Relaxed structures: Nb10Mo

In Nb10Mo, every Mo atom was replaced by V, Cr or W. Each began in the structure of Nb10Mo, and the atoms and the lattice relaxed within its symmetry.

Nb10Mo (C2/m), relaxed in HSEsol:
{"group": "C2/m", "cell": {"a": 13.258, "b": 4.723, "c": 6.888, "beta": 118.65}, "sites": [["Mo", "2a", 0, 0, 0], ["Nb", "4i", 0.0486, 0.5, 0.7282], ["Nb", "4i", 0.0883, 0, 0.4402], ["Nb", "4i", 0.1342, 0.5, 0.1807], ["Nb", "4i", 0.1791, 0, 0.9126], ["Nb", "4i", 0.2249, 0.5, 0.6332]]}

Nb10V (C2/m), relaxed in r2SCAN:
{"group": "C2/m", "cell": {"a": 13.485, "b": 4.648, "c": 7.122, "beta": 119.77}, "sites": [["Nb", "4i", 0.0453, 0.5, 0.7294], ["Nb", "4i", 0.0903, 0, 0.4482], ["Nb", "4i", 0.1336, 0.5, 0.1783], ["Nb", "4i", 0.1788, 0, 0.9104], ["Nb", "4i", 0.2289, 0.5, 0.6399], ["V", "2a", 0, 0, 0]]}

Nb10V (C2/m), relaxed in PBEsol:
{"group": "C2/m", "cell": {"a": 13.361, "b": 4.613, "c": 7.043, "beta": 119.8}, "sites": [["Nb", "4i", 0.0454, 0.5, 0.7294], ["Nb", "4i", 0.0902, 0, 0.4488], ["Nb", "4i", 0.1338, 0.5, 0.1788], ["Nb", "4i", 0.179, 0, 0.9101], ["Nb", "4i", 0.2289, 0.5, 0.6398], ["V", "2a", 0, 0, 0]]}

Nb10V (C2/m), relaxed in HSE06 (doubtful: the cells may differ in a second way, such as a distortion that only some of them made, so their differences needn't come from the stated change):
{"group": "C2/m", "cell": {"a": 12.871, "b": 4.758, "c": 7.029, "beta": 116.77}, "sites": [["Nb", "4i", 0.0464, 0.5, 0.7334], ["Nb", "4i", 0.0881, 0, 0.4422], ["Nb", "4i", 0.1351, 0.5, 0.1801], ["Nb", "4i", 0.1777, 0, 0.9126], ["Nb", "4i", 0.2273, 0.5, 0.6344], ["V", "2a", 0, 0, 0]]}

Nb10Cr (C2/m), relaxed in PBEsol:
{"group": "C2/m", "cell": {"a": 13.262, "b": 4.617, "c": 6.989, "beta": 119.45}, "sites": [["Cr", "2a", 0, 0, 0], ["Nb", "4i", 0.0468, 0.5, 0.7288], ["Nb", "4i", 0.0892, 0, 0.4413], ["Nb", "4i", 0.1322, 0.5, 0.1765], ["Nb", "4i", 0.1771, 0, 0.9116], ["Nb", "4i", 0.2278, 0.5, 0.6383]]}

Nb10Cr (C2/m), relaxed in HSE06:
{"group": "C2/m", "cell": {"a": 13.253, "b": 4.744, "c": 6.876, "beta": 118.47}, "sites": [["Cr", "2a", 0, 0, 0], ["Nb", "4i", 0.0485, 0.5, 0.7302], ["Nb", "4i", 0.0866, 0, 0.4305], ["Nb", "4i", 0.1327, 0.5, 0.1783], ["Nb", "4i", 0.1753, 0, 0.9149], ["Nb", "4i", 0.2251, 0.5, 0.6339]]}

Nb10W (C2/m), relaxed in PBEsol:
{"group": "C2/m", "cell": {"a": 13.398, "b": 4.627, "c": 7.079, "beta": 119.82}, "sites": [["Nb", "4i", 0.0462, 0.5, 0.7277], ["Nb", "4i", 0.0902, 0, 0.4484], ["Nb", "4i", 0.1342, 0.5, 0.1793], ["Nb", "4i", 0.1798, 0, 0.9102], ["Nb", "4i", 0.2273, 0.5, 0.6372], ["W", "2a", 0, 0, 0]]}

Nb10W (C2/m), relaxed in HSEsol:
{"group": "C2/m", "cell": {"a": 13.211, "b": 4.701, "c": 6.946, "beta": 118.5}, "sites": [["Nb", "4i", 0.0479, 0.5, 0.7279], ["Nb", "4i", 0.0893, 0, 0.4446], ["Nb", "4i", 0.1337, 0.5, 0.1797], ["Nb", "4i", 0.1795, 0, 0.9106], ["Nb", "4i", 0.2268, 0.5, 0.636], ["W", "2a", 0, 0, 0]]}
